Relaxed structures: monolayer MoSSe (S side down) on Ag(111)

The learned potential PET-MAD placed the sheet on the contact. DFT then relaxed the sheet and the contact's outer planes.

The sheet on a slab of the contact (Ag36Mo7S7Se7), relaxed in r2SCAN+rVV10:
57
Lattice="-1.6183 8.4091 0 -6.4733 -5.6061 0 0 0 27.0873" pbc="T T F"
Ag -4.316 -3.737 7.103
Ag -2.158 -1.869 7.103
Ag -4.855 -0.934 7.103
Ag 0 0 7.103
Ag -2.697 0.934 7.103
Ag -5.394 1.869 7.103
Ag -0.539 2.803 7.103
Ag -3.237 3.737 7.103
Ag -1.079 5.606 7.103
Ag -5.394 -2.492 9.463
Ag -3.237 -0.623 9.463
Ag -5.934 0.311 9.463
Ag -1.079 1.246 9.463
Ag -3.776 2.18 9.463
Ag -6.473 3.114 9.463
Ag -1.618 4.049 9.463
Ag -4.316 4.983 9.463
Ag -2.158 6.852 9.463
Ag -5.934 -4.049 11.802
Ag -3.776 -2.18 11.802
Ag -6.473 -1.246 11.802
Ag -1.618 -0.311 11.802
Ag -4.316 0.623 11.802
Ag -7.013 1.557 11.802
Ag -2.158 2.492 11.802
Ag -4.855 3.426 11.802
Ag -2.697 5.295 11.802
Ag -7.554 0.023 14.135
Ag -0.005 0.029 14.137
Ag -2.729 0.934 14.148
Ag -5.399 1.858 14.122
Ag -0.539 2.795 14.127
Ag -3.208 3.742 14.141
Ag -2.155 -1.851 14.16
Ag -4.876 -0.967 14.154
Ag -5.899 4.65 14.15
S -5.311 -1.585 16.805
S -2.08 -1.607 16.812
S -6.939 1.196 16.798
S -3.677 1.198 16.801
S -0.455 1.207 16.801
S -5.323 4.021 16.802
S -2.09 4 16.802
Mo -5.318 -3.461 18.339
Mo -6.936 -0.668 18.337
Mo -3.693 -0.662 18.342
Mo -5.313 2.139 18.327
Mo -2.074 2.138 18.341
Mo -3.7 4.939 18.342
Mo -2.078 7.743 18.336
Se -5.316 -1.595 20.034
Se -2.075 -1.6 20.034
Se -6.929 1.204 20.025
Se -3.698 1.209 20.03
Se -0.458 1.201 20.034
Se -5.32 4.003 20.029
Se -2.078 4.007 20.036

The sheet on a slab of the contact (Ag45Mo7S7Se7), relaxed in r2SCAN+rVV10:
66
Lattice="-1.6183 8.4091 0 -6.4733 -5.6061 0 0 0 29.4961" pbc="T T F"
Ag -5.934 -4.049 7.103
Ag -3.776 -2.18 7.103
Ag -6.473 -1.246 7.103
Ag -1.618 -0.311 7.103
Ag -4.316 0.623 7.103
Ag -7.013 1.557 7.103
Ag -2.158 2.492 7.103
Ag -4.855 3.426 7.103
Ag -2.697 5.295 7.103
Ag -4.316 -3.737 9.485
Ag -2.158 -1.869 9.485
Ag -4.855 -0.934 9.485
Ag 0 0 9.485
Ag -2.697 0.934 9.485
Ag -5.394 1.869 9.485
Ag -0.539 2.803 9.485
Ag -3.237 3.737 9.485
Ag -1.079 5.606 9.485
Ag -5.394 -2.492 11.838
Ag -3.237 -0.623 11.838
Ag -5.934 0.311 11.838
Ag -1.079 1.246 11.838
Ag -3.776 2.18 11.838
Ag -6.473 3.114 11.838
Ag -1.618 4.049 11.838
Ag -4.316 4.983 11.838
Ag -2.158 6.852 11.838
Ag -5.934 -4.049 14.188
Ag -3.776 -2.18 14.188
Ag -6.473 -1.246 14.188
Ag -1.618 -0.311 14.188
Ag -4.316 0.623 14.188
Ag -7.013 1.557 14.188
Ag -2.158 2.492 14.188
Ag -4.855 3.426 14.188
Ag -2.697 5.295 14.188
Ag -0.007 -0.006 16.528
Ag -3.238 3.736 16.536
Ag -6.98 -2.823 16.554
Ag -2.155 -1.842 16.551
Ag -4.848 -0.928 16.567
Ag -2.709 0.97 16.554
Ag -5.429 1.86 16.56
Ag -5.904 4.668 16.551
Ag -1.096 5.573 16.559
S -6.347 -3.637 19.199
S -4.727 -0.85 19.214
S -1.497 -0.858 19.198
S -6.323 1.951 19.201
S -3.099 1.953 19.201
S -4.73 4.752 19.2
S -1.486 4.773 19.203
Mo -4.725 -2.717 20.741
Mo -6.341 0.089 20.743
Mo -3.105 0.085 20.739
Mo -7.959 2.89 20.727
Mo -4.719 2.89 20.74
Mo -1.49 2.895 20.738
Mo -3.108 5.69 20.739
Se -6.346 -3.654 22.428
Se -4.723 -0.849 22.436
Se -1.482 -0.847 22.428
Se -6.343 1.961 22.431
Se -3.102 1.954 22.435
Se -4.725 4.757 22.437
Se -1.488 4.761 22.436
